Relaxed surfaces of Pr2Ir3Al9 (Cmcm)

Miller indices refer to the conventional cell with roughly a = 13.1 Å, b = 7.7 Å, c = 9.6 Å. A slab's termination, or an adsorbate's site, needn't be the most stable one. Unless it was free, the lattice is the bulk crystal's, which may come from another functional.

A (001) slab (36 Al, 12 Ir and 8 Pr atoms), relaxed in r2SCAN with the first 28 atoms held:
56
Lattice="7.5859 0 0 -3.7161 6.6133 0 0 0 33.0559" pbc="T T F"
Al 2.532 0.021 12.582
Al -1.222 2.218 12.582
Al 2.576 4.402 12.865
Ir 0 0 13.27
Ir 3.866 2.176 13.27
Ir 0.003 4.437 13.27
Al 1.294 2.211 13.675
Al 5.092 4.395 13.958
Al 1.337 6.592 13.958
Pr 2.477 0.036 15.671
Pr -1.182 2.177 15.671
Al 3.324 3.007 15.671
Al 0.993 4.371 15.671
Al 3.358 5.739 15.671
Al 5.092 4.395 17.385
Al 1.337 6.592 17.385
Al 1.294 2.211 17.667
Ir 0 0 18.072
Ir 3.866 2.176 18.072
Ir 0.003 4.437 18.072
Al 2.576 4.402 18.477
Al 2.532 0.021 18.76
Al -1.222 2.218 18.76
Al 0.512 0.874 20.474
Al 2.876 2.243 20.474
Al 0.546 3.606 20.474
Pr 5.052 4.437 20.474
Pr 1.393 6.577 20.474
Al 5.059 0.047 7.757
Al -2.437 4.434 7.757
Al 1.295 2.213 8.131
Ir 3.865 2.223 8.575
Al 2.585 4.418 8.641
Ir 0.045 4.458 8.575
Ir 3.858 6.593 8.568
Al 2.539 0.029 8.814
Al -1.219 2.228 8.814
Pr 5.06 4.436 10.819
Pr 1.389 6.584 10.819
Al 0.519 0.886 10.857
Al 2.858 2.21 10.877
Al 0.527 3.575 10.877
Al 2.532 0.025 22.242
Al -1.219 2.219 22.242
Al 2.577 4.404 22.515
Ir 3.878 2.161 22.837
Ir -0.016 4.439 22.837
Ir 0.013 0.022 22.853
Al 1.288 2.201 23.322
Al 5.058 0.006 23.559
Al -2.473 4.412 23.559
Al 3.336 3.034 25.191
Al 1.011 4.394 25.191
Al 3.365 5.75 25.256
Pr 2.497 0.03 25.47
Pr -1.197 2.191 25.47

A (100) slab (36 Al, 12 Ir and 8 Pr atoms), relaxed in r2SCAN:
56
Lattice="7.6623 0 0 0 9.6047 0 0 0 26.583" pbc="T T F"
Pr 5.21 2.401 7.673
Pr 2.453 7.204 7.673
Al 2.481 0.75 7.883
Al 2.481 4.053 7.883
Al 5.181 5.552 7.883
Al 5.181 8.855 7.883
Ir 0 0 7.967
Ir 0 4.802 7.967
Al 0.425 2.401 8.638
Al 7.237 7.204 8.638
Ir 3.831 0 10.035
Al 6.375 0.452 10.025
Al 2.884 2.401 9.992
Al 6.375 4.351 10.025
Ir 3.831 4.802 10.035
Al 1.287 5.254 10.025
Al 4.778 7.204 9.992
Al 1.287 9.153 10.025
Al 0.468 2.401 11.398
Al 7.194 7.204 11.398
Pr 5.121 2.401 12.124
Pr 2.542 7.204 12.124
Ir 0 0 12.247
Al 2.539 0.692 12.19
Al 2.539 4.11 12.19
Ir 0 4.802 12.247
Al 5.123 5.494 12.19
Al 5.123 8.913 12.19
Ir 3.831 0 14.336
Ir 3.831 4.802 14.336
Al 6.37 0.692 14.393
Al 6.37 4.11 14.393
Al 1.292 5.494 14.393
Al 1.292 8.913 14.393
Pr 1.289 2.401 14.459
Pr 6.373 7.204 14.459
Al 4.299 2.401 15.185
Al 3.363 7.204 15.185
Ir 0 0 16.548
Ir 0 4.802 16.548
Al 2.544 0.452 16.558
Al 6.715 2.401 16.591
Al 2.544 4.351 16.558
Al 5.118 5.254 16.558
Al 0.947 7.204 16.591
Al 5.118 9.153 16.558
Al 4.256 2.401 17.945
Al 3.406 7.204 17.945
Ir 3.831 0 18.616
Ir 3.831 4.802 18.616
Al 6.313 0.75 18.7
Al 6.313 4.053 18.7
Al 1.35 5.552 18.7
Al 1.35 8.855 18.7
Pr 1.378 2.401 18.91
Pr 6.284 7.204 18.91

A (310) slab (54 Al, 18 Ir and 12 Pr atoms), relaxed in r2SCAN:
84
Lattice="9.6047 0 0 0 13.2275 0 0 0 25.7785" pbc="T T F"
Pr 2.401 0.241 7.75
Pr 2.401 4.467 7.876
Al 5.574 0.037 8.048
Al 8.833 0.037 8.048
Al 0.021 8.775 7.965
Al 4.781 8.775 7.965
Al 5.511 4.318 8.088
Al 8.896 4.318 8.088
Al 7.204 11.117 8.326
Al 2.401 7.51 8.575
Al 2.401 10.279 8.607
Ir 0.08 2.132 9.045
Ir 4.722 2.132 9.045
Ir 0.084 6.539 9.081
Ir 4.718 6.539 9.081
Ir 4.82 11.019 9.097
Ir 9.587 11.019 9.097
Al 7.204 5.823 9.429
Al 7.204 2.806 9.459
Al 2.401 2.255 10.041
Pr 7.204 8.747 10.201
Al 0.588 4.356 10.402
Al 4.214 4.356 10.402
Al 0.742 8.77 10.445
Al 4.06 8.77 10.445
Al 0.726 13.162 10.353
Al 4.077 13.162 10.353
Pr 7.204 0.019 10.596
Al 5.151 2.174 11.574
Al 9.256 2.174 11.574
Pr 2.401 6.515 11.631
Al 5.473 6.507 11.55
Al 8.934 6.507 11.55
Al 5.467 10.92 11.595
Al 8.94 10.92 11.595
Pr 2.401 10.98 11.764
Al 7.204 4.283 11.864
Al 2.401 0.835 12.357
Al 2.401 3.541 12.468
Ir 0.017 4.362 12.923
Ir 4.785 4.362 12.923
Ir 4.82 8.689 12.855
Ir 9.588 8.689 12.855
Ir 0 13.139 12.889
Ir 4.802 13.139 12.889
Al 7.204 9.51 13.311
Al 7.204 12.217 13.422
Al 2.401 8.769 13.914
Pr 7.204 2.071 14.015
Pr 7.204 6.536 14.148
Al 0.665 2.132 14.184
Al 4.138 2.132 14.184
Al 0.671 6.545 14.228
Al 4.132 6.545 14.228
Al 0.349 10.877 14.205
Al 4.453 10.877 14.205
Pr 2.401 13.033 15.182
Al 5.545 4.281 15.334
Al 8.863 4.281 15.334
Al 5.391 8.695 15.376
Al 9.016 8.695 15.376
Al 5.528 13.117 15.425
Al 8.879 13.117 15.425
Pr 2.401 4.304 15.578
Al 7.204 10.797 15.738
Al 2.401 7.228 16.35
Al 2.401 10.245 16.319
Ir 0.018 2.032 16.682
Ir 4.784 2.032 16.682
Ir 4.886 6.512 16.697
Ir 9.521 6.512 16.697
Ir 4.883 10.919 16.734
Ir 9.524 10.919 16.734
Al 7.204 2.772 17.172
Al 7.204 5.541 17.204
Al 2.401 1.934 17.453
Al 0.709 8.734 17.691
Al 4.094 8.734 17.691
Al 0.771 13.014 17.73
Al 4.031 13.014 17.73
Al 4.824 4.277 17.813
Al 9.584 4.277 17.813
Pr 7.204 8.584 17.903
Pr 7.204 12.811 18.029

A (110) slab (36 Al, 12 Ir and 8 Pr atoms), relaxed in r2SCAN:
56
Lattice="7.5859 0 0 0 9.6047 0 0 0 28.1875" pbc="T T F"
Al 0.437 7.204 7.895
Al 5.248 0.787 8.539
Al 0.712 2.401 8.528
Al 5.248 4.015 8.539
Pr 4.949 7.204 8.503
Al 2.489 4.84 8.568
Al 2.489 9.567 8.568
Ir 7.576 4.895 8.712
Ir 7.576 9.512 8.712
Al 3.382 2.401 9.777
Pr 1.45 7.204 10.732
Ir 3.857 0.015 10.781
Al 1.286 0.723 10.789
Al 1.286 4.08 10.789
Ir 3.857 4.787 10.781
Al 6.386 5.511 10.808
Al 6.386 8.896 10.808
Pr 6.278 2.401 10.932
Al 4.394 7.204 11.633
Pr 2.726 2.401 12.915
Ir 0.148 0 12.97
Al 5.153 0.378 13.004
Al 5.153 4.424 13.004
Ir 0.148 4.803 12.97
Al 2.639 5.491 13.006
Al 6.764 7.204 13.034
Al 2.639 8.916 13.006
Al 7.206 2.401 13.824
Al 4.403 7.204 14.364
Ir 3.875 0 15.217
Al 1.384 0.689 15.181
Al 4.846 2.401 15.153
Al 1.384 4.114 15.181
Ir 3.875 4.802 15.217
Al 6.456 5.18 15.184
Al 6.456 9.227 15.184
Pr 1.298 7.204 15.272
Al 7.215 2.401 16.554
Pr 5.331 7.204 17.255
Al 5.223 0.709 17.379
Al 5.223 4.093 17.379
Ir 0.167 4.817 17.407
Al 2.738 5.525 17.398
Al 2.738 8.882 17.398
Ir 0.167 9.59 17.407
Pr 2.573 2.401 17.456
Al 0.641 7.204 18.41
Ir 4.034 0.092 19.475
Ir 4.034 4.71 19.475
Al 1.534 0.038 19.62
Al 1.534 4.764 19.62
Al 6.361 5.59 19.648
Al 6.361 8.818 19.648
Pr 6.661 2.401 19.685
Al 3.312 7.204 19.659
Al 3.586 2.401 20.292

A (001) slab (72 Al, 24 Ir and 16 Pr atoms), relaxed in r2SCAN:
112
Lattice="7.6623 0 0 0 13.0947 0 0 0 34.7694" pbc="T T F"
Pr 6.436 2.057 7.74
Pr 6.436 11.038 7.74
Al 1.048 0 7.802
Al 3.379 1.304 8.015
Al 3.379 11.791 8.015
Al 1.286 2.268 9.427
Al 1.286 10.827 9.427
Al 5.124 4.426 9.524
Al 5.124 8.669 9.524
Al 1.272 6.547 9.761
Al 5.125 0 9.922
Ir 7.635 0 10.201
Ir 3.865 2.267 10.232
Ir 7.628 4.31 10.212
Ir 7.628 8.784 10.212
Ir 3.865 10.828 10.232
Ir 3.861 6.547 10.328
Al 2.512 0 10.523
Al 6.431 6.547 10.534
Al 2.525 4.393 10.606
Al 2.525 8.701 10.606
Al 6.386 2.202 10.872
Al 6.386 10.892 10.872
Pr 1.317 2.146 12.549
Pr 1.317 10.949 12.549
Al 6.677 0 12.583
Al 4.288 1.355 12.59
Pr 5.076 4.462 12.597
Al 0.441 5.199 12.572
Al 2.758 6.547 12.601
Al 0.441 7.896 12.572
Pr 5.076 8.633 12.597
Al 4.288 11.739 12.59
Al 6.378 2.187 14.277
Al 2.514 4.389 14.331
Al 2.514 8.706 14.331
Al 6.378 10.908 14.277
Al 2.555 0 14.578
Al 6.395 6.547 14.584
Ir 0.005 0 14.961
Ir 3.826 2.239 14.971
Ir 7.653 4.311 14.994
Ir 3.824 6.547 15.012
Ir 7.653 8.783 14.994
Ir 3.826 10.856 14.971
Al 5.105 0 15.371
Al 1.255 6.547 15.434
Al 1.291 2.178 15.661
Al 5.12 4.374 15.68
Al 5.12 8.721 15.68
Al 1.291 10.917 15.661
Al 1.006 0 17.367
Al 3.384 1.352 17.371
Pr 6.373 2.12 17.366
Pr 2.542 4.428 17.404
Al 7.215 5.195 17.398
Al 4.837 6.547 17.403
Al 7.215 7.899 17.398
Pr 2.542 8.667 17.404
Pr 6.373 10.975 17.366
Al 3.384 11.743 17.371
Al 1.289 2.174 19.089
Al 5.122 4.369 19.109
Al 5.122 8.725 19.109
Al 1.289 10.921 19.089
Al 5.086 0 19.335
Al 1.274 6.547 19.399
Ir 7.655 0 19.757
Ir 3.822 2.236 19.776
Ir 7.657 4.308 19.799
Ir 3.836 6.547 19.808
Ir 7.657 8.786 19.799
Ir 3.822 10.859 19.776
Al 2.564 0 20.185
Al 6.386 6.547 20.192
Al 6.345 2.159 20.438
Al 6.345 10.936 20.438
Al 2.546 4.361 20.493
Al 2.546 8.734 20.493
Al 6.589 0 22.169
Al 4.272 1.348 22.197
Pr 1.244 2.086 22.173
Pr 5.148 4.402 22.221
Al 0.457 5.192 22.179
Al 2.845 6.547 22.186
Al 0.457 7.903 22.179
Pr 5.148 8.693 22.221
Pr 1.244 11.009 22.173
Al 4.272 11.746 22.197
Al 2.555 4.345 23.897
Al 2.555 8.75 23.897
Al 2.6 0 24.235
Al 6.356 2.154 24.164
Al 6.343 6.547 24.247
Al 6.356 10.941 24.164
Ir 0.029 0 24.442
Ir 0.034 4.281 24.537
Ir 0.034 8.814 24.537
Ir 3.796 2.237 24.558
Ir 3.804 6.547 24.569
Ir 3.796 10.858 24.558
Al 1.293 6.547 24.847
Al 5.103 0 25.009
Al 1.293 2.122 25.246
Al 1.293 10.973 25.246
Al 5.117 4.28 25.342
Al 5.117 8.815 25.342
Al 7.211 5.244 26.754
Al 7.211 7.851 26.754
Pr 2.605 4.49 27.029
Al 4.88 6.547 26.968
Pr 2.605 8.604 27.029
